Relaxed structures: Fm-3m Al(111) on I-4 Ti3Ge(101)

8 cells of Al(111) on 1 of Ti3Ge(101), with [21-3] along [1-1-1]; the film is strained by +4.5% and +1.4% in the plane and −2.1% along its normal. The learned potential PET-MAD placed the film on the substrate, for up to three pairs of terminations. DFT then relaxed up to 6 Å on each side of the interface, with the rest of the substrate held and the rest of the film rigid, and the same atoms of each slab alone.

The interface (48 Al, 12 Ge and 36 Ti atoms), relaxed in r2SCAN+rVV10:
96
Lattice="7.6445 0 0 0.8603 7.5959 0 0 0 40.32" pbc="T T F"
Ti 0.324 0.885 7.42
Ti 2.822 2.519 7.487
Ge 2.189 5.106 7.465
Ti 3.795 7.202 7.634
Ge 5.48 2.034 7.684
Ti 7.458 4.081 7.984
Ti 4.557 4.465 8.631
Ti 6.36 7.08 8.825
Ge 1.874 1.06 9.432
Ti 1.26 6.522 9.565
Ti 7.063 1.933 9.896
Ti 1.855 3.663 9.881
Ti 4.235 1.788 10.131
Ti 4.175 6.618 10.415
Ti 6.71 4.835 10.529
Ge 4.12 4.183 11.204
Ti 7.049 7.422 11.591
Ti 1.303 0.821 11.922
Ge 0.505 3.323 12.117
Ti 1.91 5.569 12.096
Ge 3.856 0.596 12.458
Ti 5.74 2.612 12.585
Ti 2.906 2.979 13.144
Ti 4.61 5.584 13.334
Ge 0.944 7.17 13.843
Ti 7.205 4.969 14.103
Ti 7.799 2.106 14.476
Ti 5.321 0.439 14.57
Ti 2.492 0.232 14.748
Ti 2.418 5.096 14.98
Ti 5.057 3.33 15.18
Ge 2.453 2.641 15.721
Ti 5.219 5.885 16.055
Ti 8.103 6.918 16.382
Ti 7.795 4.123 16.733
Ge 6.494 1.802 16.759
Ge 2.943 6.629 17.096
Ti 4.101 0.975 17.189
Ti 1.271 1.458 17.646
Ti 2.821 4.042 17.852
Ge 6.617 5.948 18.265
Ti 5.538 3.537 18.626
Ti 6.229 0.759 19.327
Ti 4.282 6.795 19.301
Ti 1.395 6.1 19.364
Ti 3.564 1.952 19.627
Ti 0.695 3.416 19.635
Ge 1.193 0.873 20.067
Al 3.482 4.446 20.437
Al 6.354 5.479 20.762
Al 5.852 2.811 21.253
Al 4.585 0.421 21.636
Al 3.105 6.688 21.797
Al 8.104 7.486 21.809
Al 2.112 2.372 21.919
Al 1.08 4.85 21.899
Al 5.59 4.036 23.76
Al 6.172 1.245 23.914
Al 2.886 4.893 23.923
Al 1.287 0.349 23.97
Al 3.564 2.121 24.033
Al 0.609 3.129 23.998
Al 7.607 5.958 24.033
Al 4.919 6.847 23.972
Al 2.95 0.559 26.204
Al 0.191 1.508 26.204
Al 5.077 2.458 26.204
Al 2.317 3.407 26.204
Al 7.203 4.357 26.204
Al 4.444 5.306 26.204
Al 1.685 6.256 26.204
Al 6.57 7.205 26.204
Al 4.579 0.875 28.452
Al 1.82 1.825 28.452
Al 6.705 2.774 28.452
Al 3.946 3.724 28.452
Al 1.187 4.673 28.452
Al 6.072 5.623 28.452
Al 3.313 6.572 28.452
Al 8.198 7.522 28.452
Al 1.339 0.227 30.694
Al 6.224 1.176 30.694
Al 3.465 2.126 30.694
Al 0.706 3.075 30.694
Al 5.591 4.025 30.694
Al 2.832 4.974 30.694
Al 7.718 5.924 30.694
Al 4.959 6.873 30.694
Al 2.977 0.535 32.971
Al 0.218 1.484 32.971
Al 5.103 2.434 32.971
Al 2.344 3.384 32.971
Al 7.229 4.333 32.971
Al 4.47 5.282 32.971
Al 1.711 6.232 32.971
Al 6.596 7.181 32.971

The slab of I-4 Ti3Ge(101) alone (12 Ge and 36 Ti atoms), relaxed in r2SCAN+rVV10:
48
Lattice="7.6445 0 0 0.8603 7.5959 0 0 0 25.92" pbc="T T F"
Ti 0.324 0.885 6.514
Ti 2.822 2.519 6.581
Ge 2.189 5.106 6.559
Ti 3.795 7.202 6.727
Ge 5.48 2.034 6.777
Ti 7.458 4.081 7.078
Ti 4.557 4.465 7.725
Ti 6.36 7.08 7.919
Ge 1.874 1.06 8.526
Ti 1.26 6.522 8.659
Ti 7.063 1.933 8.99
Ti 1.855 3.663 8.974
Ti 4.235 1.788 9.224
Ti 4.175 6.618 9.509
Ti 6.71 4.835 9.623
Ge 4.12 4.183 10.298
Ti 7.049 7.422 10.684
Ti 1.303 0.821 11.015
Ge 0.505 3.323 11.21
Ti 1.91 5.569 11.19
Ge 3.856 0.596 11.552
Ti 5.74 2.612 11.679
Ti 2.906 2.979 12.237
Ti 4.61 5.584 12.428
Ge 0.944 7.17 12.937
Ti 7.205 4.969 13.196
Ti 7.799 2.106 13.57
Ti 5.321 0.439 13.664
Ti 2.494 0.269 13.817
Ti 2.402 5.113 14.072
Ti 5 3.355 14.286
Ge 2.411 2.657 14.82
Ti 5.29 5.907 15.307
Ti 8.055 6.877 15.539
Ge 6.484 1.756 15.719
Ti 7.78 4.094 15.855
Ge 2.976 6.694 16.12
Ti 4.057 1.098 16.331
Ti 1.25 1.462 16.822
Ti 2.795 4.065 16.956
Ti 5.443 3.542 17.333
Ge 6.67 5.799 17.732
Ti 6.344 0.823 18.149
Ti 1.491 6.29 18.219
Ti 4.245 6.843 18.293
Ti 0.573 3.39 18.586
Ti 3.372 2.158 18.747
Ge 1.152 0.897 19.424

The strained slab of Fm-3m Al(111) alone (48 Al atoms), relaxed in r2SCAN+rVV10:
48
Lattice="7.6445 0 0 0.8603 7.5959 0 0 0 25.6" pbc="T T F"
Al 4.575 0.856 7.193
Al 1.815 1.805 7.193
Al 6.701 2.755 7.193
Al 3.942 3.704 7.193
Al 1.183 4.654 7.193
Al 6.068 5.603 7.193
Al 3.309 6.553 7.193
Al 8.194 7.502 7.193
Al 1.325 0.214 9.437
Al 6.21 1.164 9.437
Al 3.451 2.113 9.437
Al 0.692 3.063 9.437
Al 5.577 4.012 9.437
Al 2.818 4.962 9.437
Al 7.703 5.911 9.437
Al 4.944 6.861 9.437
Al 2.951 0.535 11.676
Al 0.192 1.484 11.676
Al 5.077 2.434 11.676
Al 2.318 3.383 11.676
Al 7.204 4.332 11.676
Al 4.445 5.282 11.676
Al 1.685 6.232 11.676
Al 6.571 7.181 11.676
Al 4.58 0.851 13.924
Al 1.821 1.801 13.924
Al 6.706 2.75 13.924
Al 3.947 3.7 13.924
Al 1.188 4.649 13.924
Al 6.073 5.599 13.924
Al 3.314 6.548 13.924
Al 8.199 7.498 13.924
Al 1.34 0.203 16.165
Al 6.225 1.152 16.165
Al 3.466 2.102 16.165
Al 0.707 3.051 16.165
Al 5.592 4.001 16.165
Al 2.833 4.95 16.165
Al 7.719 5.9 16.165
Al 4.96 6.849 16.165
Al 2.978 0.511 18.443
Al 0.218 1.46 18.443
Al 5.104 2.41 18.443
Al 2.345 3.359 18.443
Al 7.23 4.309 18.443
Al 4.471 5.258 18.443
Al 1.712 6.208 18.443
Al 6.597 7.157 18.443

The interface (48 Al, 12 Ge and 36 Ti atoms), relaxed in r2SCAN+rVV10:
96
Lattice="7.6445 0 0 0.8603 7.5959 0 0 0 40.32" pbc="T T F"
Ge 1.839 1.205 7.217
Ti 1.078 6.833 7.811
Ti 7.105 2.131 8.116
Ti 1.765 3.692 8.078
Ti 4.124 1.729 8.343
Ti 3.93 6.724 8.353
Ti 6.736 4.958 8.891
Ge 4.172 4.215 8.99
Ti 7.061 7.557 9.747
Ti 1.287 0.89 9.865
Ti 1.935 5.64 10.044
Ge 0.53 3.396 10.27
Ge 3.799 0.544 10.517
Ti 5.704 2.661 10.581
Ti 2.946 2.99 11.121
Ti 4.629 5.551 11.292
Ge 0.964 7.162 11.896
Ti 7.175 5.013 12.148
Ti 7.799 2.106 12.499
Ti 5.321 0.439 12.593
Ti 2.49 0.256 12.755
Ti 2.406 5.108 12.98
Ti 5.019 3.337 13.191
Ge 2.415 2.658 13.776
Ti 5.338 5.912 14.175
Ti 8.116 6.866 14.427
Ge 6.452 1.782 14.725
Ti 7.844 4.047 14.667
Ge 3.018 6.641 15.043
Ti 4.027 1.068 15.194
Ti 1.191 1.424 15.664
Ti 2.897 4.039 15.954
Ge 6.825 5.595 16.479
Ti 5.445 3.377 16.744
Ti 6.083 0.553 17.032
Ti 1.632 6.293 17.247
Ti 4.431 6.425 17.197
Ti 0.658 3.54 17.536
Ti 3.295 1.758 17.838
Ge 0.726 1.063 18.166
Ti 3.616 4.258 18.916
Ti 6.367 5.254 19.134
Ge 4.769 0.129 19.233
Ti 6.099 2.512 19.343
Ge 1.259 5.157 19.535
Ti 3.173 7.08 19.744
Ti 8.052 7.527 20.008
Ti 1.261 2.561 20.075
Al 3.676 1.957 20.76
Al 5.153 4.175 21.536
Al 2.519 4.906 21.722
Al 4.792 6.979 21.917
Al 1.278 0.574 22.026
Al 6.028 1.395 21.981
Al 7.351 6.078 22.047
Al 7.762 3.468 22.138
Al 4.217 1.138 24.098
Al 3.676 3.966 24.054
Al 7.079 0.172 24.215
Al 1.539 2.121 24.192
Al 6.32 2.995 24.234
Al 0.932 4.947 24.199
Al 5.742 5.85 24.202
Al 3.047 6.8 24.19
Al 2.632 0.815 26.426
Al 7.517 1.765 26.426
Al 4.758 2.714 26.426
Al 1.999 3.664 26.426
Al 6.884 4.613 26.426
Al 4.125 5.563 26.426
Al 1.366 6.512 26.426
Al 6.251 7.462 26.426
Al 1.003 0.499 28.674
Al 5.889 1.448 28.674
Al 3.13 2.398 28.674
Al 8.015 3.347 28.674
Al 5.256 4.297 28.674
Al 2.497 5.246 28.674
Al 7.382 6.196 28.674
Al 4.623 7.145 28.674
Al 7.006 0.201 30.915
Al 4.247 1.15 30.915
Al 1.488 2.1 30.915
Al 6.373 3.049 30.915
Al 3.614 3.999 30.915
Al 0.855 4.948 30.915
Al 5.74 5.898 30.915
Al 2.981 6.847 30.915
Al 2.611 0.844 33.193
Al 7.497 1.794 33.193
Al 4.737 2.743 33.193
Al 1.978 3.693 33.193
Al 6.864 4.642 33.193
Al 4.104 5.592 33.193
Al 1.345 6.541 33.193
Al 6.231 7.491 33.193

The slab of I-4 Ti3Ge(101) alone (12 Ge and 36 Ti atoms), relaxed in r2SCAN+rVV10:
48
Lattice="7.6445 0 0 0.8603 7.5959 0 0 0 26.88" pbc="T T F"
Ge 1.839 1.205 6.968
Ti 1.078 6.833 7.561
Ti 1.765 3.692 7.828
Ti 7.105 2.131 7.866
Ti 4.124 1.729 8.093
Ti 3.93 6.724 8.103
Ti 6.736 4.958 8.642
Ge 4.172 4.215 8.74
Ti 7.061 7.557 9.498
Ti 1.287 0.89 9.616
Ti 1.935 5.64 9.794
Ge 0.53 3.396 10.021
Ge 3.799 0.544 10.268
Ti 5.704 2.661 10.331
Ti 2.946 2.99 10.872
Ti 4.629 5.551 11.043
Ge 0.964 7.162 11.646
Ti 7.175 5.013 11.898
Ti 7.799 2.106 12.249
Ti 5.321 0.439 12.343
Ti 2.49 0.256 12.506
Ti 2.406 5.108 12.73
Ti 5.019 3.337 12.941
Ge 2.415 2.658 13.527
Ti 5.338 5.912 13.925
Ti 8.116 6.866 14.177
Ti 7.844 4.047 14.417
Ge 6.452 1.782 14.475
Ge 3.01 6.66 14.812
Ti 4.036 1.055 14.937
Ti 1.191 1.444 15.439
Ti 2.889 4.071 15.651
Ge 6.852 5.645 16.176
Ti 5.501 3.412 16.519
Ti 6.09 0.581 16.89
Ti 4.437 6.54 16.999
Ti 1.62 6.286 17.1
Ti 0.741 3.595 17.381
Ti 3.329 1.813 17.566
Ge 0.773 1.109 17.969
Ti 3.42 4.393 18.334
Ti 6.402 5.359 18.658
Ti 6.202 2.473 18.973
Ge 4.734 0.223 19.176
Ti 3.137 7.151 19.463
Ge 1.234 5.177 19.583
Ti 7.187 0.02 19.846
Ti 1.353 2.517 19.936

The interface (48 Al, 12 Ge and 36 Ti atoms), relaxed in r2SCAN+rVV10:
96
Lattice="7.6445 0 0 0.8603 7.5959 0 0 0 40.32" pbc="T T F"
Ti 6.383 7.264 7.237
Ge 1.865 1.131 7.35
Ti 1.175 6.717 7.997
Ti 7.063 1.875 8.206
Ti 1.741 3.619 8.167
Ti 4.152 1.746 8.47
Ti 4.1 6.718 8.535
Ti 6.699 4.901 8.859
Ge 4.112 4.215 9.175
Ti 7.026 7.442 9.903
Ti 1.296 0.832 10.048
Ti 1.924 5.572 10.214
Ge 0.486 3.336 10.339
Ge 3.816 0.569 10.682
Ti 5.689 2.667 10.757
Ti 2.903 2.986 11.287
Ti 4.623 5.551 11.462
Ge 0.958 7.14 12.053
Ti 7.178 4.972 12.272
Ti 7.799 2.106 12.65
Ti 5.321 0.439 12.744
Ti 2.49 0.256 12.907
Ti 2.406 5.108 13.131
Ti 5.019 3.337 13.342
Ge 2.415 2.658 13.927
Ti 5.338 5.912 14.326
Ti 8.116 6.866 14.578
Ti 7.844 4.047 14.818
Ge 6.452 1.782 14.876
Ge 3.006 6.649 15.198
Ti 4.029 1.068 15.348
Ti 1.193 1.433 15.9
Ti 2.869 4.032 16.1
Ge 6.843 5.616 16.611
Ti 5.461 3.412 16.876
Ti 6.161 0.587 17.174
Ti 4.445 6.473 17.326
Ti 1.628 6.311 17.411
Ti 0.653 3.543 17.714
Ti 3.273 1.773 17.951
Ge 0.713 1.045 18.507
Ti 3.542 4.283 18.876
Ti 6.295 5.356 19.217
Ge 4.874 0.247 19.324
Ti 6.037 2.621 19.471
Ge 1.239 5.196 19.659
Ti 3.342 6.957 19.894
Al 1.185 2.643 20.392
Ti 8.098 7.449 20.556
Al 3.694 1.977 20.886
Al 4.787 4.395 21.39
Al 7.355 4.758 21.825
Al 5.543 7.053 21.81
Al 2.403 5.424 21.948
Al 6.254 1.865 22.02
Al 1.687 0.608 22.12
Al 7.173 0.046 23.791
Al 4.449 1.167 24.034
Al 3.834 3.943 23.973
Al 5.938 5.801 24.144
Al 1.693 2.143 24.197
Al 6.617 3.076 24.219
Al 1.065 4.914 24.171
Al 3.248 6.775 24.235
Al 2.837 0.828 26.368
Al 7.722 1.777 26.368
Al 4.963 2.727 26.368
Al 2.204 3.676 26.368
Al 7.089 4.626 26.368
Al 4.33 5.575 26.368
Al 1.571 6.525 26.368
Al 6.456 7.474 26.368
Al 1.208 0.511 28.616
Al 6.094 1.461 28.616
Al 3.335 2.41 28.616
Al 0.576 3.36 28.616
Al 5.461 4.309 28.616
Al 2.702 5.259 28.616
Al 7.587 6.208 28.616
Al 4.828 7.158 28.616
Al 7.211 0.214 30.858
Al 4.452 1.163 30.858
Al 1.693 2.112 30.858
Al 6.578 3.062 30.858
Al 3.819 4.011 30.858
Al 1.06 4.961 30.858
Al 5.945 5.91 30.858
Al 3.186 6.86 30.858
Al 2.816 0.857 33.135
Al 7.702 1.806 33.135
Al 4.942 2.756 33.135
Al 2.183 3.705 33.135
Al 7.069 4.655 33.135
Al 4.309 5.604 33.135
Al 1.55 6.554 33.135
Al 6.436 7.503 33.135

The slab of I-4 Ti3Ge(101) alone (12 Ge and 36 Ti atoms), relaxed in r2SCAN+rVV10:
48
Lattice="7.6445 0 0 0.8603 7.5959 0 0 0 26.88" pbc="T T F"
Ti 6.383 7.264 6.977
Ge 1.865 1.131 7.09
Ti 1.175 6.717 7.738
Ti 7.063 1.875 7.946
Ti 1.741 3.619 7.907
Ti 4.152 1.746 8.21
Ti 4.1 6.718 8.276
Ti 6.699 4.901 8.599
Ge 4.112 4.215 8.915
Ti 7.026 7.442 9.643
Ti 1.296 0.832 9.789
Ti 1.924 5.572 9.955
Ge 0.486 3.336 10.079
Ge 3.816 0.569 10.422
Ti 5.689 2.667 10.497
Ti 2.903 2.986 11.027
Ti 4.623 5.551 11.202
Ge 0.958 7.14 11.793
Ti 7.178 4.972 12.013
Ti 7.799 2.106 12.39
Ti 5.321 0.439 12.484
Ti 2.49 0.256 12.647
Ti 2.406 5.108 12.871
Ti 5.019 3.337 13.082
Ge 2.415 2.658 13.668
Ti 5.338 5.912 14.066
Ti 8.116 6.866 14.318
Ge 6.452 1.782 14.616
Ti 7.844 4.047 14.558
Ge 2.992 6.671 14.953
Ti 4.038 1.044 15.074
Ti 1.207 1.443 15.673
Ti 2.865 4.086 15.793
Ge 6.824 5.694 16.287
Ti 5.508 3.445 16.589
Ti 6.164 0.634 17.103
Ti 4.429 6.576 17.099
Ti 1.566 6.303 17.242
Ti 0.679 3.598 17.47
Ti 3.393 1.838 17.591
Ge 0.875 1.141 18.347
Ti 3.517 4.398 18.419
Ti 6.381 5.483 18.776
Ti 6.115 2.569 19.058
Ge 4.656 0.356 19.349
Ge 1.204 5.002 19.645
Ti 3.162 6.818 19.566
Ti 7.938 7.363 19.849
